Relaxed structures from a DFT study of these cases:
- an O vacancy with added N near the interface of amorphous Al2O3 on amorphous InGaZnO4
- an O vacancy near the interface of amorphous Al2O3 on amorphous InGaZnO4

They can include metastable forms and reference structures, such as a clean host or a free molecule. Learned potentials proposed many of the starting structures, and made any amorphous part.

A periodic cell (Al52Ga20In20NO157Zn20, charge +3), relaxed in r2SCAN:
270
Lattice="11 0 0 0 11 0 0 0 25.6374" pbc="T T T"
Ga 8.459 3.675 0.16
O 0.446 7.643 0.195
O 7.446 9.449 0.186
In 2.729 3.91 0.532
Zn 6.752 0.171 0.611
Zn 3.709 0.425 0.732
O 5.999 7.166 0.794
O 9.029 5.279 1.029
Ga 5.814 5.219 1.123
In 3.923 7.539 1.106
O 5.76 3.161 1.184
O 3.94 5.434 1.273
In 0.024 5.867 1.264
O 9.2 2.608 1.493
Zn 0.128 2.652 1.516
In 8.775 8.737 1.532
O 3.254 9.587 1.518
O 0.267 0.639 1.552
O 2.904 2.052 1.578
O 5.408 0.273 2.09
Zn 1.641 10.323 2.139
O 0.988 4.215 2.219
Ga 5.814 2.01 2.573
O 9.555 7.263 2.713
O 8.62 10.441 2.681
O 6.435 5.452 2.921
Zn 8.433 5.554 2.925
Ga 10.253 0.148 3.081
O 4.437 7.67 3.137
O 1.163 6.634 3.299
Ga 2.865 1.95 3.43
Zn 8.864 2.745 3.409
O 0.327 9.598 3.433
In 4.333 9.815 3.494
O 7.198 1.847 3.734
O 2.668 0.149 3.788
O 4.599 2.543 3.892
Ga 10.838 7.799 3.93
Ga 1.381 4.761 3.953
Zn 5.037 4.62 4.056
O 9.295 4.408 4.249
O 10.123 1.447 4.311
Zn 2.962 7.035 4.267
O 1.715 2.889 4.447
In 6.14 7.315 4.405
O 6.158 9.414 4.376
O 3.217 5.121 4.501
In 7.592 10.906 4.552
O 3.011 8.768 5.105
Zn 1.494 9.952 5.059
O 7.964 6.875 5.191
Ga 5.636 2.327 5.605
Zn 0.053 2.688 5.621
O 6.181 4.089 5.554
O 10.823 7.998 5.703
O 0.82 4.864 5.772
O 8.994 10.111 5.859
In 8.33 4.914 5.998
O 6.601 0.886 6.114
O 5.032 6.736 6.106
In 2.713 3.926 6.338
O 4.027 2.185 6.555
In 8.804 8.176 6.745
Zn 0.367 6.436 6.781
O 0.998 10.629 6.789
In 3.946 8.237 6.988
O 9.656 2.488 7.073
In 9.945 0.365 7.228
Zn 2.686 0.806 7.178
O 1.393 2.465 7.181
Zn 5.631 5.325 7.41
O 9.514 6.193 7.412
O 4.166 10.305 7.408
O 1.86 7.546 7.612
O 7.435 4.44 7.812
O 7.015 8.75 7.808
O 3.945 4.425 7.935
Ga 0.933 9.136 7.927
In 6.342 10.781 7.862
Ga 4.302 2.673 8.546
O 10.183 8.895 8.458
O 8.321 0.347 8.562
O 5.982 1.891 8.639
In 8.003 2.551 8.568
In 0.21 3.058 8.809
Zn 8.557 5.521 9.049
O 3.261 1.128 9.114
O 4.219 8.239 9.114
O 10.843 0.97 9.28
O 5.911 6.032 9.292
O 1.944 9.68 9.409
Ga 3.848 10.115 9.358
Zn 2.279 7.473 9.605
O 9.438 3.821 9.655
In 6.331 8.078 9.676
O 5.635 10.402 9.95
Zn 1.556 0.493 10.012
O 1.642 3.915 10.013
Ga 9.994 7.956 10.112
O 8.327 7.088 10.214
O 4.484 3.383 10.378
Ga 4.718 5.24 10.42
O 0.473 6.927 10.372
In 9.278 0.232 10.541
Zn 5.938 1.431 10.581
O 7.868 1.803 10.702
O 3.2 6.333 10.822
Ga 2.821 3.012 11.194
O 9.746 9.372 11.308
O 2.064 1.405 11.583
In 1.19 5.346 11.637
In 9.123 3.081 11.746
O 3.46 9.354 11.748
Zn 7.521 6.41 12.014
Ga 4.256 7.486 11.983
O 5.964 8.416 11.989
O 5.428 5.893 12.065
O 5.157 1.232 12.292
O 10.964 3.671 12.314
Zn 5.109 10.311 12.304
O 10.056 1.025 12.425
O 8.112 4.695 12.491
O 2.793 4.178 12.588
Ga 0.847 1.278 12.921
Ga 9.833 8.973 13.137
Ga 2.325 9.151 13.236
O 8.347 7.797 13.284
O 0.577 8.313 13.383
Zn 4.332 4.845 13.462
O 3.251 7.4 13.489
O 0.557 5.651 13.648
Ga 5.974 2.029 13.685
O 7.843 2.231 13.754
Ga 6.727 8.469 13.826
O 1.523 10.784 13.775
O 5.877 3.827 14.049
Al 0.03 4.034 14.115
Al 7.722 4.125 14.115
O 6.306 10.23 14.052
O 0.672 2.352 14.37
Al 0.668 7.044 14.633
O 9.546 10.035 14.612
In 9.348 1.152 14.815
O 9.397 3.877 14.898
O 3.136 9.309 15.047
O 7.439 5.643 15.082
O 5.731 7.656 15.25
O 4.123 5.74 15.321
Al 3.647 7.572 15.299
O 5.35 1.481 15.375
Al 1.934 10.507 15.507
O 10.239 7.32 15.611
O 3.053 3.423 15.738
O 1.988 6.831 15.738
Al 6.217 10.968 15.659
Al 5.805 5.766 15.862
O 0.68 4.292 15.984
Al 2.454 5.086 16.037
Al 8.688 6.548 16.008
Al 1.375 2.546 16.058
Al 9.854 9.048 16.125
O 7.847 0.385 16.227
O 2.22 1.026 16.256
Al 4.605 2.826 16.345
O 8.187 8.288 16.333
O 0.53 9.718 16.307
O 10.499 1.946 16.577
Al 9.776 3.653 16.716
O 5.728 4.171 16.797
O 5.575 9.803 16.805
Al 6.532 8.258 16.943
O 8.946 5.248 17.217
O 8.056 2.914 17.271
O 3.967 7.728 17.265
O 6.627 6.435 17.429
Al 7.273 4.447 17.641
O 2.775 10.243 17.731
Al 7.893 1.248 17.763
O 2.512 5.25 17.814
Al 4.212 9.37 17.818
O 4.273 1.996 17.86
O 1.543 2.637 18.015
Al 1.041 9.643 18.006
Al 2.634 1.107 18.078
Al 2.737 6.92 18.279
O 10.173 9.135 18.402
O 10.324 3.594 18.547
O 1.386 8.009 18.541
O 6.476 0.627 18.646
Al 10.874 1.847 18.581
Al 1.202 4.335 18.671
O 6.779 8.563 18.726
O 0.865 0.258 18.769
O 9.303 0.886 18.754
O 0.178 5.777 19.004
Al 7.254 6.859 19.166
Al 9.495 5.112 19.309
Al 10.735 7.492 19.264
Al 5.084 1.612 19.391
O 7.512 4.813 19.378
O 8.988 6.904 19.376
Al 9.491 10.334 19.546
O 4.594 9.426 19.621
Al 6.407 10.062 19.74
O 3.345 0.988 19.861
O 3.511 6.789 19.884
O 2.037 4.207 20.312
O 0.483 1.973 20.412
O 5.931 2.923 20.382
O 6.007 6.477 20.398
O 8.022 10.218 20.463
Al 1.012 0.254 20.626
Al 4.873 7.84 20.686
Al 6.186 4.724 20.794
O 2.131 9.812 20.807
O 5.587 0.443 20.884
O 10.5 10.377 20.947
Al 3.777 10.571 20.878
Al 3.012 5.514 21.006
O 0.146 7.562 20.991
O 9.752 4.828 21.103
Al 1.385 3.011 21.454
O 6.194 8.862 21.489
Al 6.532 1.793 21.666
O 4.435 4.686 21.726
Al 1.733 8.187 21.666
Al 0.12 5.881 21.918
O 3.663 8.192 22.011
O 1.904 6.33 22.085
Al 7.652 9.607 22.059
O 8.225 2.244 22.173
Al 8.846 3.962 22.341
O 7.244 4.817 22.323
O 0.984 0.519 22.476
O 2.735 2.416 22.555
O 0.577 4.032 22.607
Al 10.643 10.247 22.703
O 3.854 10.911 22.716
Al 4.165 3.386 22.905
O 9.137 9.127 22.884
O 7.097 0.073 23.059
O 5.637 2.401 23.076
O 0.896 8.938 23.168
Al 2.444 0.788 23.307
O 10.266 6.251 23.396
Al 4.248 7.928 23.607
Al 5.368 10.85 23.631
Al 8.378 1.283 23.702
Al 6.83 5.739 23.77
Al 9.494 7.684 23.837
O 5.378 6.661 23.873
O 9.899 0.455 24.013
O 9.368 3.683 24.099
O 5.374 9.189 24.237
Al 0.17 3.871 24.269
O 7.843 7.158 24.258
O 4.136 3.525 24.667
Al 1.564 9.005 24.791
O 3.013 8.015 24.872
O 1.99 10.979 24.891
Al 5.751 2.667 24.999
Al 6.544 8.102 25.042
O 5.129 0.844 25.094
O 7.495 1.9 25.128
O 6.781 4.541 25.126
O 0.593 2.361 25.162
Al 0.222 0.621 25.292
O 1.098 4.927 25.327
O 0.025 9.707 25.539
N 10.296 8.454 25.564

A periodic cell (Al52Ga20In20NO157Zn20, charge +2, net moment 1 μB), relaxed in r2SCAN:
270
Lattice="11 0 0 0 11 0 0 0 25.6374" pbc="T T T"
O 7.597 9.474 0.191
O 0.289 9.89 0.172
O 9.527 6.247 0.325
In 2.698 3.957 0.47
O 5.844 7.218 0.601
Zn 3.499 0.538 0.727
Zn 6.507 10.801 0.849
In 3.748 7.585 1.048
O 1.465 7.772 0.968
O 5.83 3.194 1.095
Ga 5.796 5.328 1.076
In 9.392 9.097 1.232
O 3.933 5.447 1.282
Zn 10.951 2.978 1.427
O 9.118 3.711 1.518
In 0.326 6.139 1.478
O 0.088 1.04 1.563
O 3.007 2.216 1.643
O 3.338 9.762 1.593
Zn 1.459 9.634 1.812
O 5.454 0.354 2.275
O 0.995 4.354 2.307
Ga 5.883 2.121 2.538
O 9.708 7.419 2.715
O 8.841 10.477 2.665
O 6.516 5.576 2.857
Ga 10.415 0.337 3.111
O 4.435 7.737 3.094
Zn 8.47 5.96 3.269
Zn 8.912 2.975 3.387
O 7.374 1.904 3.545
Ga 2.943 2.055 3.462
O 0.453 9.733 3.478
In 4.328 9.909 3.517
O 1.178 6.709 3.581
O 4.715 2.691 3.889
Zn 5.1 4.734 4.019
Ga 10.857 7.961 4.048
O 2.92 0.357 4.106
Ga 1.424 4.824 4.052
O 9.368 4.569 4.323
Zn 3.011 7.102 4.277
O 10.129 1.611 4.352
In 6.114 7.429 4.381
O 6.178 9.499 4.404
In 7.639 10.98 4.424
O 1.788 2.979 4.502
O 3.281 5.19 4.58
Zn 1.665 10.189 5.025
O 7.966 6.908 5.121
O 3.032 8.822 5.133
O 6.248 4.179 5.537
Ga 5.649 2.427 5.603
Zn 0.101 2.789 5.646
O 10.775 8.081 5.824
O 8.96 10.178 5.83
O 0.846 4.883 5.884
O 6.664 0.994 6.024
In 8.327 4.931 6.06
O 5.093 6.812 6.128
In 2.757 3.997 6.398
O 4.081 2.276 6.595
In 8.778 8.244 6.743
Zn 0.329 6.464 6.819
O 0.991 10.688 6.767
In 3.935 8.275 6.982
In 9.952 0.444 7.15
Zn 2.717 0.87 7.134
O 9.68 2.575 7.101
O 1.437 2.494 7.205
Zn 5.647 5.402 7.421
O 9.455 6.244 7.436
O 4.206 10.368 7.359
O 1.853 7.563 7.612
O 7.009 8.793 7.793
Ga 0.905 9.156 7.843
In 6.373 10.832 7.756
O 7.406 4.449 7.859
O 3.99 4.484 8.008
O 8.344 0.378 8.51
O 10.177 8.925 8.465
O 6.003 1.887 8.642
In 8.015 2.567 8.583
Ga 4.34 2.702 8.571
In 0.212 3.084 8.807
O 3.282 1.146 9.11
Zn 8.521 5.541 9.082
O 4.209 8.293 9.095
O 10.851 1.001 9.268
O 5.916 6.098 9.307
O 1.951 9.708 9.338
Ga 3.866 10.181 9.278
Zn 2.262 7.558 9.613
O 9.436 3.847 9.671
In 6.316 8.15 9.677
O 5.655 10.408 9.906
Zn 1.562 0.499 9.986
O 1.658 3.909 10.015
Ga 9.992 7.955 10.082
O 8.312 7.118 10.222
O 4.491 3.394 10.397
Ga 4.689 5.261 10.371
O 0.468 6.931 10.371
In 9.305 0.223 10.498
Zn 5.969 1.364 10.577
O 7.885 1.775 10.695
O 3.18 6.355 10.793
Ga 2.824 2.991 11.2
O 9.751 9.37 11.284
O 2.067 1.377 11.587
In 1.191 5.34 11.623
In 9.133 3.061 11.736
O 3.404 9.333 11.783
O 5.408 5.895 12.043
Zn 7.483 6.375 11.985
Ga 4.223 7.482 11.978
O 5.916 8.433 11.977
O 5.137 1.218 12.277
O 10.97 3.651 12.292
Zn 5.035 10.304 12.328
O 10.057 1.01 12.424
O 8.099 4.666 12.47
O 2.784 4.172 12.582
Ga 0.852 1.228 12.93
Ga 9.801 8.93 13.088
O 8.305 7.775 13.247
Ga 2.284 9.112 13.266
Zn 4.329 4.843 13.433
O 0.539 8.27 13.386
O 3.226 7.351 13.489
O 0.547 5.609 13.64
Ga 5.936 2.009 13.687
O 7.805 2.191 13.741
Ga 6.688 8.446 13.8
O 1.483 10.739 13.823
O 5.863 3.811 14.025
Al 0.033 3.988 14.094
Al 7.711 4.085 14.088
O 6.259 10.204 14.052
O 0.722 2.34 14.351
O 9.505 10.005 14.547
Al 0.634 6.993 14.631
In 9.309 1.121 14.799
O 9.391 3.805 14.863
O 7.43 5.591 15.064
O 3.079 9.244 15.069
O 5.71 7.608 15.224
O 4.099 5.688 15.319
Al 3.617 7.514 15.299
O 5.326 1.45 15.38
O 10.191 7.27 15.585
Al 1.889 10.443 15.57
O 1.955 6.774 15.731
Al 6.187 10.93 15.663
O 3.03 3.37 15.762
Al 5.789 5.702 15.837
O 0.651 4.241 15.993
Al 2.429 5.033 16.034
Al 8.642 6.504 16.028
Al 9.799 9.011 16.023
Al 1.357 2.491 16.063
O 7.83 0.317 16.22
O 2.2 0.975 16.279
O 8.16 8.263 16.319
O 0.437 9.682 16.346
Al 4.567 2.761 16.383
O 10.487 1.882 16.542
Al 9.772 3.588 16.689
O 5.704 4.111 16.786
O 5.524 9.753 16.782
Al 6.495 8.217 16.921
O 8.044 2.83 17.235
O 8.929 5.175 17.194
O 3.945 7.668 17.249
O 6.634 6.385 17.382
Al 7.262 4.357 17.608
O 2.701 10.159 17.703
Al 7.876 1.17 17.77
O 2.478 5.199 17.807
Al 4.164 9.317 17.804
O 4.243 1.919 17.89
O 1.514 2.579 18.033
Al 2.594 1.031 18.116
Al 0.964 9.581 18.057
Al 2.713 6.867 18.273
O 10.299 3.533 18.525
O 1.35 7.931 18.529
O 6.457 0.533 18.635
Al 10.857 1.796 18.616
O 10.175 9.092 18.551
Al 1.165 4.288 18.659
O 6.754 8.498 18.697
O 0.839 0.213 18.814
O 9.286 0.838 18.772
O 0.137 5.721 19.023
Al 7.219 6.796 19.136
O 7.481 4.719 19.335
Al 9.454 5.041 19.286
Al 10.696 7.442 19.287
Al 5.058 1.482 19.417
O 8.948 6.827 19.36
O 4.554 9.346 19.585
Al 9.476 10.312 19.632
Al 6.381 9.965 19.755
O 3.328 0.849 19.875
O 3.503 6.72 19.861
O 1.969 4.197 20.3
O 5.97 6.379 20.338
O 5.942 2.789 20.371
O 0.453 1.935 20.451
O 7.988 10.171 20.488
Al 4.855 7.762 20.645
Al 0.969 0.214 20.697
Al 6.132 4.61 20.719
O 2.031 9.741 20.817
O 5.567 0.324 20.887
Al 3.726 10.406 20.933
Al 3.009 5.459 20.988
O 0.103 7.502 21.014
O 9.71 4.736 21.066
O 10.439 10.387 21.059
O 6.207 8.758 21.404
Al 1.359 2.999 21.463
O 4.411 4.539 21.602
Al 6.531 1.661 21.673
Al 1.68 8.156 21.721
Al 0.152 5.781 21.815
O 3.661 8.297 21.924
O 1.931 6.327 22.059
Al 7.62 9.52 22.077
O 8.216 2.165 22.167
Al 8.747 3.908 22.283
O 7.134 4.712 22.261
O 1.01 0.43 22.535
O 2.736 2.401 22.463
O 0.623 4.068 22.604
Al 10.632 10.204 22.823
O 3.846 10.881 22.755
Al 4.171 3.321 22.865
O 9.112 9.054 22.915
O 7.096 0.025 23.052
O 5.586 2.244 23.079
Al 2.472 0.842 23.306
O 10.311 6.112 23.315
O 0.8 8.829 23.294
Al 4.253 7.929 23.524
Al 6.571 5.727 23.61
O 5.012 6.401 23.564
Al 9.324 7.456 23.65
Al 8.393 1.205 23.701
Al 5.363 10.816 23.661
O 7.574 7.168 23.885
O 9.283 3.822 24.004
O 9.921 0.416 24.1
O 5.493 9.109 24.133
Al 0.054 4.227 24.245
O 4.13 3.435 24.637
O 3.043 8.208 24.737
O 2.102 0.589 24.98
O 7.516 2 25.038
Al 5.677 2.493 25.013
Al 1.344 8.613 24.963
O 6.8 4.775 25.126
Al 6.68 8.18 25.064
O 5.181 0.713 25.201
O 0.372 2.642 25.164
Al 0.328 0.804 25.374
O 1.123 5.135 25.358
N 9.652 7.502 25.504
Ga 8.265 3.67 25.562

A periodic cell (Al52Ga20In20NO157Zn20, charge +1), relaxed in r2SCAN:
270
Lattice="11 0 0 0 11 0 0 0 25.6374" pbc="T T T"
Ga 8.39 3.781 0.157
O 7.455 9.479 0.242
O 10.709 9.393 0.288
In 2.551 4.022 0.451
O 5.802 7.106 0.605
Zn 6.766 0.233 0.679
Zn 3.504 0.573 0.706
O 9.08 5.363 1.008
Ga 5.709 5.227 1.078
In 3.724 7.533 1.077
O 1.605 7.631 1.089
O 5.812 3.204 1.151
O 3.868 5.378 1.33
O 0.2 0.896 1.417
In 10.994 6.277 1.415
In 9 8.954 1.438
O 9.014 2.721 1.547
Zn 1.339 9.529 1.518
O 3.254 9.803 1.519
O 2.944 2.241 1.6
Zn 10.907 2.948 1.633
O 5.535 0.357 2.179
O 0.936 4.473 2.153
Ga 5.787 2.116 2.577
O 8.684 10.6 2.675
O 9.53 7.463 2.775
O 6.406 5.557 2.864
Zn 8.402 5.659 2.851
Ga 10.368 0.307 2.958
O 4.393 7.752 3.093
Ga 2.872 2.056 3.409
O 0.387 9.719 3.37
In 4.304 9.931 3.403
Zn 8.8 2.83 3.483
O 1.018 6.717 3.618
O 7.113 2.001 3.848
O 4.595 2.733 3.872
Zn 4.981 4.752 4.003
Ga 1.327 4.857 3.97
O 2.929 0.38 4.106
Ga 10.766 8.015 4.06
O 9.252 4.536 4.221
Zn 2.889 7.15 4.209
O 10.141 1.545 4.266
In 6.101 7.417 4.347
O 1.664 3.003 4.364
O 6.111 9.504 4.381
O 3.171 5.23 4.543
In 7.571 10.975 4.491
Zn 1.603 10.203 4.908
O 2.963 8.837 5.107
O 7.922 6.991 5.182
Ga 5.711 2.422 5.512
O 6.156 4.232 5.534
Zn 0.075 2.738 5.597
O 0.773 4.84 5.838
O 10.773 8.126 5.85
O 8.932 10.163 5.844
In 8.256 5.03 5.954
O 6.674 0.997 6.138
O 5.064 6.812 6.099
In 2.731 3.992 6.318
O 4.101 2.283 6.532
O 0.989 10.678 6.71
Zn 0.312 6.441 6.753
In 8.744 8.242 6.759
In 3.908 8.276 6.926
Zn 2.742 0.85 7.045
O 1.448 2.473 7.134
O 9.7 2.495 7.075
In 9.951 0.379 7.182
O 4.204 10.357 7.343
Zn 5.611 5.36 7.358
O 9.453 6.247 7.406
O 1.843 7.522 7.585
Ga 0.891 9.116 7.741
O 7.425 4.438 7.784
O 7.001 8.811 7.842
In 6.349 10.835 7.824
O 3.933 4.478 7.97
O 8.335 0.368 8.548
In 8.01 2.558 8.517
Ga 4.312 2.693 8.496
O 10.176 8.941 8.451
O 5.989 1.91 8.66
In 0.218 3.06 8.739
Zn 8.523 5.528 9.02
O 3.251 1.149 9.057
O 4.199 8.282 9.064
Ga 3.833 10.17 9.242
O 10.841 0.999 9.278
O 5.9 6.053 9.264
O 1.932 9.686 9.276
O 9.442 3.835 9.62
Zn 2.245 7.559 9.579
In 6.285 8.098 9.658
Zn 1.556 0.475 9.946
O 1.627 3.894 9.994
O 5.582 10.434 9.959
Ga 9.982 7.961 10.057
O 8.309 7.094 10.198
Ga 4.664 5.246 10.336
O 4.469 3.379 10.358
O 0.456 6.939 10.373
In 9.287 0.242 10.517
Zn 5.929 1.475 10.583
O 7.873 1.803 10.701
O 3.163 6.354 10.774
Ga 2.806 2.977 11.161
O 9.744 9.373 11.274
O 2.055 1.359 11.558
In 1.192 5.337 11.597
In 9.144 3.098 11.681
O 3.394 9.316 11.771
O 5.398 5.886 12.009
Zn 7.484 6.374 11.962
Ga 4.21 7.473 11.963
O 5.913 8.42 11.963
Zn 5.067 10.309 12.195
O 5.128 1.229 12.287
O 10.969 3.659 12.287
O 10.057 1.022 12.454
O 2.793 4.162 12.547
O 8.107 4.673 12.471
Ga 0.864 1.231 12.925
Ga 9.809 8.919 13.072
O 8.305 7.775 13.236
Ga 2.301 9.119 13.269
Zn 4.331 4.835 13.415
O 0.554 8.271 13.386
O 3.245 7.352 13.497
O 0.587 5.601 13.64
Ga 5.935 2.008 13.695
O 7.799 2.195 13.762
Ga 6.686 8.46 13.781
O 1.496 10.746 13.829
O 5.866 3.818 14.026
O 6.284 10.217 14.041
Al 0.052 3.986 14.087
Al 7.725 4.079 14.086
O 0.78 2.36 14.342
O 9.529 10.002 14.531
Al 0.663 6.989 14.623
In 9.318 1.122 14.779
O 9.414 3.8 14.86
O 7.452 5.589 15.063
O 3.082 9.244 15.08
O 5.732 7.617 15.224
O 4.121 5.691 15.324
Al 3.638 7.518 15.305
O 5.347 1.452 15.396
O 10.213 7.267 15.571
Al 1.898 10.449 15.573
O 1.975 6.774 15.738
Al 6.214 10.931 15.656
O 3.054 3.373 15.781
Al 5.814 5.709 15.836
O 0.671 4.24 16.012
Al 2.451 5.036 16.046
Al 8.663 6.504 16.027
Al 9.826 9.011 15.997
Al 1.378 2.49 16.068
O 7.859 0.313 16.225
O 2.22 0.973 16.299
O 8.196 8.268 16.326
Al 4.597 2.769 16.395
O 0.45 9.693 16.367
O 10.512 1.881 16.532
Al 9.8 3.584 16.691
O 5.735 4.119 16.793
O 5.55 9.762 16.787
Al 6.529 8.232 16.925
O 8.073 2.824 17.248
O 8.953 5.171 17.189
O 3.971 7.679 17.261
O 6.663 6.403 17.379
Al 7.293 4.353 17.617
O 2.733 10.166 17.738
Al 7.917 1.159 17.78
O 2.505 5.205 17.821
Al 4.2 9.325 17.828
O 4.278 1.93 17.905
Al 2.63 1.038 18.137
O 1.536 2.58 18.055
Al 0.99 9.591 18.08
Al 2.742 6.876 18.283
O 10.319 3.531 18.541
O 1.372 7.931 18.519
O 10.217 9.108 18.604
O 6.496 0.537 18.651
Al 10.887 1.801 18.652
Al 1.183 4.296 18.664
O 6.796 8.52 18.705
O 0.868 0.221 18.849
O 9.323 0.837 18.799
O 0.151 5.724 19.018
Al 7.25 6.81 19.132
O 7.516 4.734 19.337
Al 9.471 5.047 19.299
Al 10.723 7.449 19.287
Al 5.105 1.501 19.433
O 8.977 6.836 19.357
O 4.606 9.358 19.614
Al 9.528 10.321 19.689
Al 6.428 9.981 19.785
O 3.375 0.865 19.888
O 3.516 6.743 19.878
O 1.966 4.213 20.318
O 5.998 6.396 20.324
O 5.98 2.821 20.38
O 0.47 1.936 20.497
O 8.032 10.187 20.526
Al 0.994 0.208 20.734
Al 4.9 7.77 20.683
Al 6.166 4.641 20.752
O 2.078 9.744 20.818
O 5.616 0.356 20.91
Al 3.764 10.426 20.942
Al 3.012 5.477 20.991
O 0.138 7.503 21.01
O 9.729 4.756 21.09
O 10.482 10.364 21.131
O 6.259 8.773 21.447
Al 1.353 3.035 21.497
O 4.418 4.572 21.597
Al 6.536 1.714 21.716
Al 1.724 8.17 21.744
Al 0.126 5.83 21.82
O 3.691 8.282 21.943
O 1.933 6.321 22.095
Al 7.673 9.552 22.121
O 8.241 2.162 22.22
Al 8.795 3.893 22.329
O 7.224 4.748 22.254
O 2.737 2.432 22.487
O 1.077 0.393 22.555
O 0.593 4.11 22.63
O 3.889 10.898 22.755
Al 4.162 3.39 22.894
Al 10.753 10.148 22.917
O 9.148 9.112 23.017
O 7.103 0.017 23.119
O 5.622 2.391 23.083
Al 2.524 0.851 23.318
O 0.894 8.704 23.333
O 10.286 6.168 23.377
O 5.25 6.441 23.438
Al 4.28 7.83 23.522
Al 6.749 5.705 23.675
Al 5.364 10.787 23.724
Al 8.416 1.219 23.767
Al 9.443 7.601 23.91
O 10.035 0.561 24.149
O 9.292 3.824 24.084
Al 0.001 4.479 24.233
O 7.735 7.135 24.174
O 5.402 9.082 24.202
O 4.077 3.528 24.653
O 3.03 7.695 24.683
Al 1.27 7.503 24.821
O 2.032 0.669 24.97
Al 5.719 2.652 24.999
O 5.125 0.823 25.144
O 7.492 1.897 25.119
O 6.732 4.564 25.073
Al 6.597 8.15 25.122
O 1.093 5.591 25.156
Al 0.368 1.185 25.285
O 0.558 3.006 25.288
N 10.405 7.925 25.488
